Relaxed structures from a DFT study of the gas-phase reaction Si(OCH3)3(CH2CH2CH3) + Si(OH)(OSiH3)3 → Si(OCH3)2(CH2CH2CH3)(OSi(OSiH3)3) + CH3OH; second reactant: a molecular model of a lone silanol, surface modeled: silica

They can include metastable forms and fragments. Learned potentials proposed many of the starting structures.

A free molecule (5 C, 22 H, 6 O and 5 Si atoms, singlet), relaxed in ωB97X-D3(BJ):
38
pbc="F F F"
C -1.447 -2.013 -2.529
H -0.698 -2.352 -1.795
H -1.581 -2.822 -3.265
H -2.4 -1.885 -1.989
C -1.017 -0.714 -3.21
H -0.041 -0.865 -3.7
H -1.733 -0.467 -4.013
C -0.914 0.479 -2.244
H -1.9 0.705 -1.803
H -0.612 1.386 -2.795
Si 0.281 0.242 -0.853
O 0.583 1.631 -0.009
C 1.17 2.787 -0.581
H 1.432 3.481 0.233
H 0.464 3.295 -1.26
H 2.086 2.536 -1.141
O 1.648 -0.372 -1.498
C 2.75 -0.825 -0.726
H 3.381 -1.462 -1.363
H 3.352 0.024 -0.365
H 2.417 -1.414 0.145
O -0.295 -0.727 0.335
Si -0.319 -0.487 1.948
O -0.835 -1.867 2.617
Si -1.393 -3.268 1.961
H -0.338 -3.913 1.138
H -1.77 -4.168 3.078
H -2.582 -3.006 1.11
O -1.325 0.719 2.34
Si -2 2.079 1.723
H -3.231 2.352 2.505
H -1.086 3.24 1.842
H -2.372 1.881 0.299
O 1.169 -0.158 2.501
Si 2.071 1.187 2.769
H 3.062 1.37 1.68
H 2.803 0.992 4.045
H 1.221 2.398 2.87

The products' complex (6 C, 26 H, 7 O and 5 Si atoms, singlet), relaxed in ωB97X-D3(BJ):
44
pbc="F F F"
C 1.996 3.806 -0.602
H 1.625 4.318 0.302
H 1.193 3.835 -1.356
H 2.845 4.389 -0.99
C 2.411 2.369 -0.283
H 2.782 1.881 -1.2
H 3.263 2.387 0.418
C 1.282 1.518 0.321
H 1.681 0.55 0.669
H 0.869 2.004 1.224
Si -0.116 1.106 -0.816
O 0.91 -2.076 -0.605
C 1.874 -3.009 -1.065
H 1.578 -3.461 -2.029
H 2.869 -2.544 -1.177
H 1.947 -3.812 -0.317
O -0.932 2.373 -1.449
C -1.796 3.184 -0.669
H -2.394 3.81 -1.348
H -2.48 2.569 -0.059
H -1.219 3.846 0
O 0.519 0.288 -2.1
C -0.229 0.08 -3.296
H 0.372 -0.548 -3.971
H -0.444 1.04 -3.788
H -1.181 -0.434 -3.084
O -1.207 0.156 -0.06
H 0.872 -1.332 -1.232
Si -1.441 -0.874 1.165
O -1.914 -2.313 0.609
Si -1.778 -3.353 -0.65
H -3.083 -4.058 -0.758
H -0.726 -4.366 -0.406
H -1.532 -2.644 -1.931
O -2.616 -0.265 2.105
Si -2.761 -0.093 3.731
H -2.388 -1.351 4.428
H -4.175 0.239 4.029
H -1.886 1.007 4.214
O -0.113 -1.006 2.089
Si 1.103 -2.068 2.386
H 1.252 -2.145 3.863
H 0.786 -3.422 1.872
H 2.382 -1.581 1.818

The reactants' complex (6 C, 26 H, 7 O and 5 Si atoms, singlet), relaxed in ωB97X-D3(BJ):
44
pbc="F F F"
C 1.01 2.594 0.924
H 0.497 3.553 0.738
H 0.859 1.952 0.043
H 2.088 2.806 0.995
C 0.497 1.935 2.205
H 1.028 0.979 2.349
H 0.768 2.564 3.069
C -1.022 1.69 2.222
H -1.339 1.322 3.213
H -1.566 2.641 2.081
Si -1.655 0.472 0.978
O -0.756 -0.891 0.875
C -0.378 -1.662 2.006
H -1.244 -2.212 2.411
H 0.389 -2.381 1.687
H 0.048 -1.028 2.801
O -3.209 0.159 1.383
C -3.988 -0.779 0.653
H -4.987 -0.831 1.111
H -4.095 -0.475 -0.402
H -3.531 -1.782 0.679
O -1.576 0.988 -0.591
C -2.242 2.164 -1.031
H -2.299 2.14 -2.129
H -1.684 3.065 -0.725
H -3.264 2.218 -0.622
O 0.689 0.064 -1.881
H -0.144 0.35 -1.462
Si 1.56 -1.144 -1.238
O 0.717 -2.523 -1.106
Si -0.834 -3.011 -1.313
H -1.363 -3.582 -0.049
H -0.848 -4.081 -2.344
H -1.708 -1.902 -1.766
O 2.201 -0.788 0.218
Si 3.654 -0.143 0.627
H 4.718 -1.177 0.578
H 3.543 0.374 2.014
H 4.014 0.974 -0.284
O 2.813 -1.366 -2.257
Si 3.087 -0.907 -3.81
H 4.304 -1.615 -4.279
H 1.938 -1.278 -4.676
H 3.311 0.558 -3.892
